Relaxed structures: P-3m1 PdTe2(0001) on Fm-3m TiC(100)

10 cells of PdTe2(0001) on 15 of TiC(100), with [1-100] along [01-3]; the film is strained by +1.2% and −2.6% in the plane and +1.2% along its normal. The learned potential PET-MAD placed the film on the substrate, for up to three pairs of terminations. DFT then relaxed up to 6 Å on each side of the interface, with the rest of the substrate held and the rest of the film rigid, and the same atoms of each slab alone.

The interface (90 C, 30 Pd, 60 Te and 90 Ti atoms), relaxed in r2SCAN+rVV10:
270
Lattice="3.0589 6.1178 0 -18.3534 9.1767 0 0 0 40.32" pbc="T T F"
C -0.001 0 6.888
C -6.119 3.059 6.888
C -3.06 3.059 6.888
C -0.001 3.059 6.888
C -12.237 6.118 6.888
C -9.178 6.118 6.888
C -6.119 6.118 6.888
C -3.06 6.118 6.888
C -0.001 6.118 6.888
C -15.295 9.177 6.888
C -12.236 9.177 6.888
C -9.178 9.177 6.888
C -6.119 9.177 6.888
C -15.295 12.236 6.888
C -12.236 12.236 6.888
Ti -1.531 1.53 6.989
Ti -7.649 4.589 6.989
Ti -4.59 4.589 6.989
Ti -1.531 4.589 6.989
Ti 1.528 4.589 6.989
Ti -13.767 7.648 6.989
Ti -10.708 7.648 6.989
Ti -7.649 7.648 6.989
Ti -4.59 7.648 6.989
Ti -1.531 7.648 6.989
Ti -16.826 10.707 6.989
Ti -13.767 10.707 6.989
Ti -10.708 10.707 6.989
Ti -7.649 10.707 6.989
Ti -13.767 13.766 6.989
Ti -0.001 0.002 9.078
C -1.531 1.529 9.061
Ti -6.119 3.061 9.078
Ti -3.06 3.061 9.078
Ti -0.001 3.061 9.078
C -7.649 4.588 9.061
C -4.59 4.588 9.061
C -1.531 4.588 9.061
C 1.528 4.588 9.061
Ti -12.237 6.12 9.078
Ti -9.178 6.12 9.078
Ti -6.119 6.12 9.078
Ti -3.06 6.12 9.078
Ti -0.001 6.12 9.078
C -13.767 7.647 9.061
C -10.708 7.647 9.061
C -7.649 7.647 9.061
C -4.59 7.647 9.061
C -1.531 7.647 9.061
Ti -15.296 9.178 9.078
Ti -12.237 9.179 9.078
Ti -9.178 9.178 9.078
Ti -6.119 9.179 9.078
C -16.826 10.706 9.061
C -13.767 10.706 9.061
C -10.708 10.706 9.061
C -7.649 10.706 9.061
Ti -15.296 12.237 9.078
Ti -12.237 12.237 9.078
C -13.767 13.764 9.061
Ti -1.531 1.532 11.222
C -3.059 3.058 11.214
C 0 3.058 11.214
Ti -7.648 4.591 11.222
Ti -4.589 4.591 11.222
Ti -1.53 4.591 11.222
Ti 1.528 4.591 11.222
C -9.177 6.117 11.214
C -6.118 6.117 11.214
C -3.059 6.117 11.214
C 0 6.117 11.214
C 3.059 6.117 11.214
Ti -13.766 7.649 11.222
Ti -10.707 7.649 11.222
Ti -7.648 7.65 11.222
Ti -4.589 7.649 11.222
Ti -1.531 7.649 11.222
C -15.295 9.176 11.214
C -12.236 9.176 11.214
C -9.177 9.176 11.214
C -6.118 9.176 11.214
C -3.059 9.176 11.214
Ti -16.825 10.708 11.222
Ti -13.766 10.708 11.222
Ti -10.707 10.708 11.222
Ti -7.648 10.708 11.222
C -15.295 12.235 11.214
C -12.236 12.235 11.214
C -9.177 12.235 11.214
Ti -13.766 13.767 11.222
Ti -0.002 0.001 13.368
C -1.531 1.531 13.382
Ti -6.115 3.057 13.365
Ti -3.061 3.061 13.363
Ti 0 3.061 13.366
C -7.651 4.592 13.383
C -4.588 4.588 13.382
C -1.532 4.591 13.383
C 1.531 4.588 13.385
Ti -9.176 6.118 13.371
Ti -6.119 6.119 13.366
Ti -3.058 6.117 13.363
Ti -0.002 6.121 13.365
C -13.765 7.646 13.401
C -7.65 7.649 13.386
C -4.59 7.649 13.38
C -1.531 7.649 13.38
C -10.708 7.65 13.407
Ti -15.297 9.179 13.373
Ti -12.238 9.178 13.376
Ti -9.176 9.178 13.376
Ti -6.117 9.178 13.367
C -16.822 10.707 13.388
C -13.766 10.705 13.407
C -10.707 10.711 13.4
C -7.65 10.708 13.401
Ti -15.299 12.238 13.372
Ti -12.236 12.236 13.375
Ti -9.179 12.236 13.377
C -13.766 13.765 13.403
C -0.002 0.001 15.549
Ti -1.542 1.54 15.5
C -6.115 3.057 15.528
C -3.058 3.066 15.547
C -0.007 3.065 15.528
Ti -7.632 4.581 15.505
Ti -4.584 4.588 15.504
Ti -1.536 4.591 15.503
Ti 1.516 4.598 15.51
C -6.113 6.115 15.53
C -3.059 6.114 15.543
C -0.003 6.124 15.533
Ti -10.7 7.645 15.519
Ti -7.635 7.644 15.511
Ti -4.578 7.64 15.499
Ti -1.531 7.647 15.509
Ti -13.771 7.652 15.525
C -6.115 9.176 15.546
Ti -16.838 10.711 15.514
Ti -13.776 10.713 15.517
Ti -10.704 10.703 15.526
Ti -7.63 10.707 15.518
Ti -13.783 13.766 15.513
C -12.228 6.12 15.587
C -9.181 6.117 15.574
C -15.3 9.179 15.571
C -12.238 9.175 15.585
C -9.174 9.178 15.571
C -15.292 12.241 15.578
C -12.25 12.236 15.58
Ti -0.044 0.041 17.617
Ti -3.067 3.064 17.633
Ti -0.008 3.072 17.616
Ti -9.115 6.105 17.637
Ti -6.111 6.108 17.617
Ti -3.057 6.122 17.633
Ti -0.005 6.135 17.625
Ti -6.073 9.139 17.61
Ti -15.326 9.184 17.627
Ti -12.24 9.176 17.642
Ti -9.148 9.176 17.629
Ti -3.054 9.166 17.622
Ti -15.358 12.249 17.647
Ti -12.214 12.235 17.647
Ti -9.205 12.232 17.649
C -1.532 1.547 17.699
C -7.634 4.579 17.683
C -4.605 4.581 17.709
C -1.515 4.599 17.708
C 1.517 4.604 17.698
C -7.64 7.641 17.685
C -4.593 7.631 17.693
C -13.768 7.651 17.725
C -1.537 7.654 17.691
C -16.837 10.718 17.696
C -10.698 10.705 17.716
C -10.702 7.638 17.81
C -13.766 10.715 17.817
C -7.65 10.704 17.791
C -13.769 13.769 17.818
Te -10.534 8.187 20.019
Te -14.122 10.2 20.036
Te -7.096 10.419 20.004
Te -14.33 14.102 20.019
Te -3.023 4.703 20.279
Te -10.913 12.244 20.256
Te 0.444 2.884 20.399
Te -6.764 6.443 20.41
Te 0.232 6.808 20.424
Te -3.418 8.696 20.432
Pd -11.573 6.172 21.537
Pd -15.489 12.085 21.515
Pd -15.176 8.065 21.615
Pd -8.164 8.353 21.623
Pd -11.843 10.167 21.609
Pd -0.494 0.796 21.696
Pd -4.15 2.648 21.745
Pd -4.447 6.582 21.749
Pd -7.825 4.44 21.774
Pd -0.793 4.775 21.804
Te 1.637 4.82 23.017
Te -9.292 6.297 23.021
Te -12.876 8.136 22.982
Te -16.479 9.977 22.955
Te -9.52 10.213 22.959
Te -13.211 12.087 23.021
Te -5.439 4.546 23.124
Te -2.121 6.684 23.142
Te -5.864 8.543 23.09
Te -1.844 2.737 23.196
Te 0.497 2.75 25.478
Te -3.174 4.585 25.478
Te -6.845 6.421 25.478
Te 0.191 6.727 25.478
Te -10.515 8.256 25.478
Te -3.48 8.562 25.478
Te -14.186 10.091 25.478
Te -7.151 10.397 25.478
Te -10.821 12.233 25.478
Te -14.492 14.068 25.478
Pd -0.535 0.688 26.864
Pd -4.205 2.523 26.864
Pd -7.876 4.359 26.864
Pd -0.841 4.665 26.864
Pd -11.547 6.194 26.864
Pd -4.511 6.5 26.864
Pd -15.217 8.029 26.864
Pd -8.182 8.335 26.864
Pd -11.853 10.171 26.864
Pd -15.523 12.006 26.864
Te -1.871 2.601 28.249
Te -5.542 4.437 28.249
Te 1.494 4.743 28.249
Te -9.213 6.272 28.249
Te -2.177 6.578 28.249
Te -12.883 8.107 28.249
Te -5.848 8.413 28.249
Te -16.554 9.943 28.249
Te -9.518 10.249 28.249
Te -13.189 12.084 28.249
Te 0.449 2.657 30.725
Te -3.222 4.492 30.725
Te -6.893 6.328 30.725
Te 0.143 6.634 30.725
Te -10.563 8.163 30.725
Te -3.528 8.469 30.725
Te -14.234 9.998 30.725
Te -7.199 10.304 30.725
Te -10.869 12.14 30.725
Te -14.54 13.975 30.725
Pd -0.585 0.59 32.087
Pd -4.255 2.425 32.087
Pd -7.926 4.26 32.087
Pd -0.891 4.566 32.087
Pd -11.597 6.096 32.087
Pd -4.561 6.401 32.087
Pd -15.267 7.931 32.087
Pd -8.232 8.237 32.087
Pd -11.903 10.072 32.087
Pd -15.573 11.907 32.087
Te -1.925 2.495 33.475
Te -5.596 4.33 33.475
Te 1.44 4.636 33.475
Te -9.266 6.166 33.475
Te -2.231 6.471 33.475
Te -12.937 8.001 33.475
Te -5.902 8.307 33.475
Te -16.608 9.836 33.475
Te -9.572 10.142 33.475
Te -13.243 11.977 33.475

The strained slab of P-3m1 PdTe2(0001) alone (30 Pd and 60 Te atoms), relaxed in r2SCAN+rVV10:
90
Lattice="3.0589 6.1178 0 -18.3534 9.1767 0 0 0 26.88" pbc="T T F"
Te 0.522 2.827 6.83
Te -3.148 4.662 6.831
Te -6.818 6.499 6.83
Te 0.216 6.804 6.831
Te -10.489 8.333 6.83
Te -3.454 8.639 6.83
Te -14.16 10.17 6.831
Te -7.123 10.475 6.832
Te -10.795 12.31 6.83
Te -14.466 14.145 6.83
Pd -0.513 0.757 8.218
Pd -4.184 2.593 8.219
Pd -7.853 4.428 8.218
Pd -0.819 4.734 8.218
Pd -11.525 6.264 8.218
Pd -4.489 6.57 8.218
Pd -15.196 8.098 8.218
Pd -8.16 8.405 8.218
Pd -11.83 10.24 8.218
Pd -15.502 12.077 8.218
Te -1.852 2.666 9.58
Te -5.523 4.502 9.58
Te 1.512 4.808 9.581
Te -9.194 6.337 9.579
Te -2.158 6.643 9.58
Te -12.864 8.173 9.58
Te -5.829 8.479 9.58
Te -16.535 10.009 9.579
Te -9.499 10.314 9.58
Te -13.171 12.149 9.579
Te 0.474 2.727 12.053
Te -3.196 4.562 12.053
Te -6.867 6.397 12.053
Te 0.168 6.703 12.053
Te -10.538 8.233 12.053
Te -3.502 8.539 12.053
Te -14.209 10.068 12.053
Te -7.173 10.374 12.053
Te -10.844 12.209 12.053
Te -14.514 14.044 12.053
Pd -0.557 0.664 13.439
Pd -4.228 2.5 13.439
Pd -7.899 4.335 13.439
Pd -0.863 4.641 13.439
Pd -11.569 6.171 13.439
Pd -4.534 6.476 13.439
Pd -15.24 8.006 13.439
Pd -8.204 8.312 13.439
Pd -11.875 10.147 13.439
Pd -15.546 11.982 13.439
Te -1.894 2.578 14.825
Te -5.564 4.413 14.825
Te 1.471 4.719 14.825
Te -9.235 6.248 14.825
Te -2.199 6.554 14.825
Te -12.906 8.084 14.825
Te -5.87 8.39 14.825
Te -16.576 9.919 14.825
Te -9.541 10.225 14.825
Te -13.212 12.06 14.825
Te 0.426 2.633 17.3
Te -3.245 4.469 17.3
Te -6.915 6.304 17.3
Te 0.12 6.61 17.3
Te -10.586 8.139 17.3
Te -3.551 8.445 17.3
Te -14.257 9.975 17.3
Te -7.221 10.281 17.3
Te -10.892 12.116 17.3
Te -14.563 13.951 17.3
Pd -0.607 0.566 18.663
Pd -4.278 2.401 18.663
Pd -7.948 4.237 18.663
Pd -0.913 4.543 18.663
Pd -11.619 6.072 18.663
Pd -4.584 6.378 18.663
Pd -15.29 7.907 18.663
Pd -8.254 8.213 18.663
Pd -11.925 10.049 18.663
Pd -15.596 11.884 18.663
Te -1.948 2.471 20.05
Te -5.618 4.307 20.05
Te 1.417 4.613 20.05
Te -9.289 6.142 20.05
Te -2.253 6.448 20.05
Te -12.96 7.977 20.05
Te -5.924 8.283 20.05
Te -16.63 9.813 20.05
Te -9.595 10.118 20.05
Te -13.265 11.954 20.05
